Relaxed structures from a DFT study of the Σ3 (111)[1-10] symmetric tilt grain boundary in diamond-cubic Si

They can include metastable forms and reference structures, such as a clean host or a free molecule. Learned potentials proposed many of the starting structures, and made any amorphous part.

One form of the boundary (Si20), relaxed in r2SCAN:
{"group": "P6_3/mmc", "cell": {"a": 3.85, "c": 31.471}, "sites": [["Si", "4e", 0, 0, 0.1123], ["Si", "4e", 0, 0, 0.1872], ["Si", "4f", "1/3", "2/3", 0.2122], ["Si", "4f", "1/3", "2/3", 0.5125], ["Si", "4f", "1/3", "2/3", 0.5874]]}

The boundary's supercell (Si180), relaxed in r2SCAN:
180
Lattice="11.549 0 0 5.7745 10.0017 0 0 0 31.4711" pbc="T T T"
Si 3.85 1.112 0.394
Si 7.7 1.112 0.394
Si 11.549 1.112 0.395
Si 5.775 4.445 0.394
Si 9.625 4.445 0.394
Si 13.474 4.445 0.394
Si 7.699 7.779 0.394
Si 11.549 7.779 0.394
Si 15.399 7.779 0.394
Si 3.849 1.111 2.752
Si 7.699 1.111 2.752
Si 11.548 1.111 2.752
Si 5.774 4.445 2.751
Si 9.623 4.445 2.751
Si 13.473 4.445 2.751
Si 7.699 7.779 2.752
Si 11.548 7.779 2.751
Si 15.398 7.779 2.752
Si 1.924 0 3.537
Si 5.774 0 3.537
Si 9.623 0 3.537
Si 3.849 3.334 3.537
Si 7.698 3.334 3.537
Si 11.548 3.334 3.537
Si 5.774 6.668 3.537
Si 9.623 6.667 3.537
Si 13.473 6.667 3.537
Si 1.924 -0.001 5.892
Si 5.774 -0.001 5.892
Si 9.624 -0.001 5.892
Si 3.849 3.333 5.892
Si 7.699 3.333 5.892
Si 11.548 3.333 5.892
Si 5.773 6.667 5.892
Si 9.623 6.667 5.892
Si 13.473 6.667 5.892
Si 1.924 2.222 6.681
Si 5.774 2.222 6.681
Si 9.623 2.222 6.681
Si 3.849 5.556 6.681
Si 7.698 5.556 6.681
Si 11.548 5.556 6.681
Si 5.774 8.89 6.681
Si 9.624 8.89 6.681
Si 13.473 8.89 6.681
Si 1.923 2.222 9.057
Si 5.773 2.222 9.057
Si 9.623 2.222 9.057
Si 3.849 5.555 9.057
Si 7.698 5.555 9.057
Si 11.548 5.556 9.057
Si 5.774 8.889 9.057
Si 9.623 8.889 9.057
Si 13.473 8.889 9.057
Si 1.924 -0.001 9.846
Si 5.774 -0.001 9.846
Si 3.848 3.333 9.846
Si 7.698 3.333 9.846
Si 11.548 3.333 9.846
Si 5.774 6.667 9.846
Si 9.623 6.667 9.846
Si 13.473 6.667 9.846
Si 15.398 10.001 9.846
Si 1.925 -0.001 12.202
Si 5.774 -0.001 12.201
Si 9.624 -0.001 12.201
Si 3.849 3.333 12.201
Si 7.699 3.333 12.201
Si 11.549 3.333 12.201
Si 5.774 6.667 12.201
Si 9.623 6.667 12.201
Si 13.473 6.667 12.201
Si 3.849 1.111 12.987
Si 7.699 1.11 12.987
Si 11.549 1.111 12.987
Si 5.774 4.445 12.987
Si 9.624 4.444 12.987
Si 13.473 4.445 12.987
Si 7.699 7.778 12.987
Si 11.548 7.778 12.987
Si 15.398 7.778 12.987
Si 3.849 1.111 15.344
Si 7.699 1.111 15.344
Si 11.549 1.111 15.344
Si 5.774 4.445 15.344
Si 9.624 4.445 15.344
Si 13.473 4.445 15.344
Si 7.699 7.779 15.344
Si 11.549 7.779 15.344
Si 15.398 7.779 15.344
Si 1.925 2.223 16.13
Si 5.774 2.222 16.13
Si 9.624 2.223 16.13
Si 3.849 5.556 16.13
Si 7.699 5.556 16.13
Si 11.548 5.557 16.13
Si 5.774 8.89 16.13
Si 9.624 8.89 16.13
Si 13.473 8.89 16.13
Si 1.926 2.223 18.487
Si 5.775 2.223 18.487
Si 9.625 2.223 18.487
Si 3.85 5.557 18.487
Si 7.7 5.557 18.487
Si 11.55 5.557 18.487
Si 5.775 8.891 18.487
Si 9.625 8.891 18.487
Si 13.474 8.891 18.487
Si 1.925 0 19.272
Si 5.775 0 19.272
Si 9.625 0 19.272
Si 3.85 3.334 19.272
Si 7.7 3.334 19.272
Si 11.55 3.334 19.272
Si 5.775 6.668 19.272
Si 9.625 6.668 19.272
Si 13.475 6.668 19.272
Si 1.925 0.001 21.628
Si 5.775 0.001 21.627
Si 9.625 0.001 21.628
Si 3.851 3.335 21.628
Si 7.7 3.335 21.627
Si 11.55 3.335 21.628
Si 5.775 6.668 21.627
Si 9.625 6.668 21.628
Si 13.475 6.668 21.627
Si 3.85 1.112 22.416
Si 7.7 1.112 22.416
Si 11.55 1.112 22.417
Si 5.775 4.446 22.416
Si 9.625 4.446 22.416
Si 13.475 4.446 22.416
Si 7.7 7.78 22.416
Si 11.55 7.78 22.416
Si 15.399 7.78 22.416
Si 3.851 1.112 24.793
Si 7.7 1.112 24.793
Si 11.55 1.112 24.793
Si 5.776 4.446 24.793
Si 9.625 4.446 24.793
Si 13.475 4.446 24.793
Si 7.701 7.78 24.793
Si 11.55 7.78 24.793
Si 15.4 7.78 24.792
Si 1.926 0.001 25.582
Si 5.775 0.001 25.582
Si 9.625 0.001 25.582
Si 3.851 3.335 25.582
Si 7.7 3.335 25.582
Si 11.55 3.335 25.582
Si 5.776 6.669 25.582
Si 9.625 6.669 25.582
Si 13.475 6.669 25.582
Si 1.925 0.001 27.937
Si 5.775 0.001 27.937
Si 9.624 0.001 27.937
Si 3.85 3.335 27.937
Si 7.7 3.335 27.937
Si 11.55 3.335 27.937
Si 5.775 6.669 27.937
Si 9.624 6.669 27.937
Si 13.474 6.669 27.937
Si 1.926 2.223 28.722
Si 5.775 2.223 28.722
Si 9.625 2.223 28.722
Si 3.85 5.557 28.722
Si 7.7 5.557 28.722
Si 11.549 5.557 28.722
Si 5.775 8.891 28.723
Si 9.625 8.891 28.722
Si 13.474 8.891 28.722
Si 1.925 2.223 31.08
Si 5.775 2.223 31.079
Si 9.625 2.223 31.079
Si 3.85 5.557 31.079
Si 7.7 5.557 31.079
Si 11.55 5.557 31.079
Si 5.775 8.891 31.08
Si 9.624 8.891 31.08
Si 13.474 8.891 31.08

The cleaved cell (Si20, net moment 2 μB), relaxed in r2SCAN:
20
Lattice="3.8497 0 0 1.9248 3.3339 0 0 0 44.4711" pbc="T T F"
Si 1.919 2.227 7.829
Si 1.918 0.005 8.51
Si 3.858 3.33 10.885
Si 3.858 1.107 11.655
Si 3.845 1.116 14.01
Si 1.92 2.227 14.786
Si 1.925 2.225 17.139
Si 1.925 0.002 17.915
Si 1.924 0.003 20.267
Si 3.849 1.115 21.048
Si 3.848 1.115 23.423
Si 1.924 0.003 24.204
Si 1.923 0.005 26.556
Si 1.923 2.228 27.332
Si 1.922 2.222 29.685
Si 3.847 1.111 30.461
Si 3.847 1.127 32.816
Si 1.922 0.016 33.587
Si 3.847 3.332 35.961
Si 1.922 2.221 36.642

The cleaved cell (Si20, net moment 2 μB), relaxed in r2SCAN:
20
Lattice="3.8497 0 0 1.9248 3.3339 0 0 0 44.4711" pbc="T T F"
Si 3.85 3.333 7.804
Si 1.925 2.222 8.5
Si 1.924 2.222 10.903
Si 3.849 3.333 11.68
Si 1.924 0 14.034
Si 3.849 1.112 14.81
Si 3.849 1.113 17.163
Si 1.924 2.224 17.94
Si 1.923 2.227 20.293
Si 1.923 0.005 21.07
Si 1.923 0.006 23.421
Si 3.848 1.117 24.202
Si 3.848 1.117 26.577
Si 1.923 0.006 27.358
Si 1.922 0.005 29.71
Si 1.922 2.228 30.485
Si 1.923 2.228 32.84
Si 3.848 1.117 33.61
Si 3.847 1.116 35.985
Si 1.922 0.005 36.667
